Relaxed surfaces of ZnSb2O6 (P42/mnm)

Miller indices refer to the conventional cell with roughly a = 4.7 Å, c = 9.3 Å. A slab's termination, or an adsorbate's site, needn't be the most stable one. Unless it was free, the lattice is the bulk crystal's, which may come from another functional.

A (201) slab (60 O, 20 Sb and 10 Zn atoms), relaxed in r2SCAN:
90
Lattice="4.6822 0 0 0 19.1692 0 0 0 27.7888" pbc="T T F"
O 0.527 0.683 7.144
O 0.851 3.613 7.945
Zn 4.529 18.145 7.917
O 3.577 16.485 7.985
Sb 0.09 1.898 8.511
O 0.646 6.478 8.476
O 3.559 0.387 9.029
O 0.684 9.734 9.229
O 1.411 17.766 9.177
Sb 0.106 4.888 9.289
Sb 2.571 16.082 9.536
O 3.666 3.227 9.566
Zn 0.281 7.916 9.715
O 3.339 14.347 9.877
O 1.318 1.545 9.965
O 0.898 12.516 10.033
O 3.642 6.047 10.411
Sb 2.295 19.05 10.415
O 0.987 15.543 10.608
O 1.379 4.545 10.717
Sb 0.145 10.801 10.667
O 3.292 17.362 10.833
O 3.69 9.208 11.129
Zn 2.409 2.837 11.214
Sb 0.044 13.849 11.184
O 1.46 7.488 11.387
O 3.284 1.074 11.669
O 3.769 12.127 11.726
O 0.939 18.709 11.771
Sb 2.387 5.791 11.902
O 1.43 10.435 12.075
Zn 0.045 16.863 12.149
O 3.348 4.148 12.472
O 3.804 15.065 12.512
O 0.919 2.471 12.626
Sb 2.426 8.795 12.579
O 1.432 13.585 12.648
Sb 0.002 0.746 13.033
O 3.309 7.08 13.088
Zn 2.422 11.797 13.239
O 1.007 5.4 13.305
O 1.495 16.502 13.468
O 3.764 18.221 13.466
O 3.384 10.025 13.798
Sb 0.051 3.767 13.882
Sb 2.392 14.762 13.907
O 1.043 8.504 13.991
O 1.423 0.308 14.323
O 3.836 2.027 14.321
Zn 0.081 6.732 14.549
O 3.348 13.129 14.484
O 0.968 11.449 14.7
Sb 2.343 17.783 14.756
O 3.773 4.945 15.14
Sb 0.084 9.734 15.21
O 3.26 16.059 15.163
O 1.463 3.464 15.277
O 1.007 14.382 15.316
Zn 2.386 1.666 15.64
O 3.771 8.094 15.714
Sb 0.046 12.738 15.887
O 3.28 18.989 16.018
O 1.428 6.402 16.063
O 0.943 17.455 16.12
O 3.801 11.041 16.402
Sb 2.385 4.68 16.605
Zn 0.068 15.692 16.575
O 1.349 9.321 16.66
O 0.95 1.167 16.956
Sb 2.486 7.728 17.122
O 3.72 13.984 17.071
O 3.328 2.986 17.181
O 1.301 12.483 17.377
Sb 4.636 18.648 17.374
O 3.24 6.014 17.755
O 3.659 16.984 17.824
O 0.998 4.182 17.912
Zn 2.622 10.613 18.074
O 1.325 15.302 18.223
Sb 0.23 2.447 18.253
Sb 2.447 13.642 18.499
O 3.752 0.763 18.612
O 3.025 8.795 18.56
O 1.218 18.142 18.76
O 2.987 12.051 19.313
Sb 2.431 16.631 19.278
O 1.235 2.044 19.804
O 3.192 14.916 19.844
Zn 2.188 0.384 19.872
O 2.868 17.846 20.645
